Relaxed structures from a DFT study of these cases:
- Ga in place of one Ru atom in the top plane of the Ru(0001) surface
- Ga in place of one Ru atom 2.1 Å below the Ru(0001) surface
- Ga in place of one Ru atom 4.2 Å below the Ru(0001) surface

They can include metastable forms, forms that only their symmetry keeps from distorting, and reference structures, such as a clean host or a free molecule. Many lattices were held, and may come from another functional. Learned potentials proposed many of the starting structures, and made any amorphous part.

A slab (1 Ga and 53 Ru atoms), relaxed in rev-vdW-DF2 with the first 18 atoms held:
54
Lattice="8.127 0 0 -4.0635 7.0382 0 0 0 24.2" pbc="T T F"
Ru 0 1.564 5.5
Ru 2.709 1.564 5.5
Ru 5.418 1.564 5.5
Ru -1.355 3.91 5.5
Ru 1.354 3.91 5.5
Ru 4.064 3.91 5.5
Ru -2.709 6.256 5.5
Ru 0 6.256 5.5
Ru 2.709 6.256 5.5
Ru 1.355 0.782 7.637
Ru 4.064 0.782 7.637
Ru 6.772 0.782 7.637
Ru 0 3.128 7.637
Ru 2.709 3.128 7.637
Ru 5.418 3.128 7.637
Ru -1.355 5.474 7.637
Ru 1.355 5.474 7.637
Ru 4.064 5.474 7.637
Ru 0 1.564 9.765
Ru 2.709 1.564 9.765
Ru 5.418 1.565 9.754
Ru -1.355 3.909 9.754
Ru 1.355 3.909 9.755
Ru 4.065 3.909 9.754
Ru -2.709 6.256 9.765
Ru -0.001 6.256 9.755
Ru 2.71 6.256 9.755
Ru 1.355 0.781 11.928
Ru 4.064 0.778 11.915
Ru 6.773 0.778 11.915
Ru 0.003 3.129 11.915
Ru 2.706 3.129 11.915
Ru 5.418 3.127 11.929
Ru -1.351 5.475 11.915
Ru 1.355 5.473 11.934
Ru 4.061 5.475 11.915
Ru 5.418 1.576 14.028
Ru -1.365 3.903 14.028
Ru 4.075 3.903 14.028
Ru 0.003 1.562 14.064
Ru 2.707 1.562 14.064
Ru 1.355 3.907 14.061
Ru -2.709 6.258 14.064
Ru -0.001 6.256 14.061
Ru 2.711 6.256 14.061
Ru 4.041 0.739 16.122
Ru 6.794 0.74 16.122
Ru 1.355 0.781 16.136
Ru 0.048 3.129 16.121
Ru 2.662 3.129 16.122
Ru -1.329 5.513 16.121
Ru 1.355 5.473 16.108
Ru 4.038 5.513 16.122
Ga 5.418 3.127 16.342

A slab (1 Ga and 53 Ru atoms), relaxed in rev-vdW-DF2 with the first 18 atoms held:
54
Lattice="8.127 0 0 -4.0635 7.0382 0 0 0 24.2" pbc="T T F"
Ru 0 1.564 5.5
Ru 2.709 1.564 5.5
Ru 5.418 1.564 5.5
Ru -1.355 3.91 5.5
Ru 1.354 3.91 5.5
Ru 4.064 3.91 5.5
Ru -2.709 6.256 5.5
Ru 0 6.256 5.5
Ru 2.709 6.256 5.5
Ru 1.355 0.782 7.637
Ru 4.064 0.782 7.637
Ru 6.772 0.782 7.637
Ru 0 3.128 7.637
Ru 2.709 3.128 7.637
Ru 5.418 3.128 7.637
Ru -1.355 5.474 7.637
Ru 1.355 5.474 7.637
Ru 4.064 5.474 7.637
Ru 0.002 1.564 9.749
Ru 2.706 1.564 9.749
Ru -1.353 3.912 9.749
Ru 4.062 3.912 9.749
Ru -0.001 6.254 9.749
Ru 2.71 6.254 9.749
Ru 5.418 1.563 9.785
Ru 1.355 3.91 9.761
Ru -2.709 6.256 9.75
Ru 1.354 0.779 11.923
Ru 4.055 0.776 11.902
Ru 6.78 0.776 11.901
Ru 0 3.127 11.916
Ru 2.708 3.127 11.916
Ru 5.418 3.137 11.901
Ru -1.357 5.474 11.923
Ru 1.354 5.473 11.916
Ru 4.065 5.474 11.923
Ga 5.417 1.563 14.036
Ru 0.034 1.569 14.067
Ru 2.672 1.569 14.067
Ru -1.332 3.936 14.067
Ru 1.354 3.909 14.067
Ru 4.039 3.935 14.067
Ru -0.013 6.221 14.067
Ru 2.72 6.221 14.067
Ru -2.71 6.255 14.074
Ru 1.353 0.794 16.134
Ru 4.049 0.773 16.118
Ru 6.784 0.773 16.117
Ru 0.016 3.136 16.122
Ru 2.69 3.136 16.122
Ru 5.417 3.141 16.118
Ru -1.344 5.466 16.134
Ru 1.353 5.452 16.122
Ru 4.049 5.465 16.134

A slab (1 Ga and 53 Ru atoms), relaxed in rev-vdW-DF2 with the first 18 atoms held:
54
Lattice="8.127 0 0 -4.0635 7.0382 0 0 0 24.2" pbc="T T F"
Ru 0 1.564 5.5
Ru 2.709 1.564 5.5
Ru 5.418 1.564 5.5
Ru -1.355 3.91 5.5
Ru 1.354 3.91 5.5
Ru 4.064 3.91 5.5
Ru -2.709 6.256 5.5
Ru 0 6.256 5.5
Ru 2.709 6.256 5.5
Ru 1.355 0.782 7.637
Ru 4.064 0.782 7.637
Ru 6.772 0.782 7.637
Ru 0 3.128 7.637
Ru 2.709 3.128 7.637
Ru 5.418 3.128 7.637
Ru -1.355 5.474 7.637
Ru 1.355 5.474 7.637
Ru 4.064 5.474 7.637
Ru 2.709 1.563 9.736
Ru 1.354 3.91 9.736
Ru 4.064 3.91 9.736
Ru 0.003 1.565 9.75
Ru 5.415 1.565 9.751
Ru -1.355 3.911 9.759
Ru -2.708 6.255 9.759
Ru -0.001 6.255 9.759
Ru 2.709 6.252 9.751
Ru 1.328 0.753 11.931
Ru 4.09 0.753 11.931
Ru 6.773 0.781 11.924
Ru -0.039 3.119 11.931
Ga 2.709 3.128 11.905
Ru 5.456 3.119 11.931
Ru -1.354 5.474 11.938
Ru 1.343 5.511 11.931
Ru 4.075 5.512 11.931
Ru -0.005 1.56 14.076
Ru 2.709 1.576 14.096
Ru 5.423 1.56 14.076
Ru -1.355 3.912 14.076
Ru 1.365 3.904 14.096
Ru 4.053 3.904 14.097
Ru -2.707 6.254 14.076
Ru -0.002 6.254 14.076
Ru 2.709 6.261 14.076
Ru 1.36 0.778 16.133
Ru 4.059 0.778 16.133
Ru 6.773 0.781 16.132
Ru 0 3.133 16.133
Ru 2.709 3.128 16.134
Ru 5.419 3.134 16.133
Ru -1.354 5.473 16.126
Ru 1.349 5.471 16.133
Ru 4.069 5.471 16.133
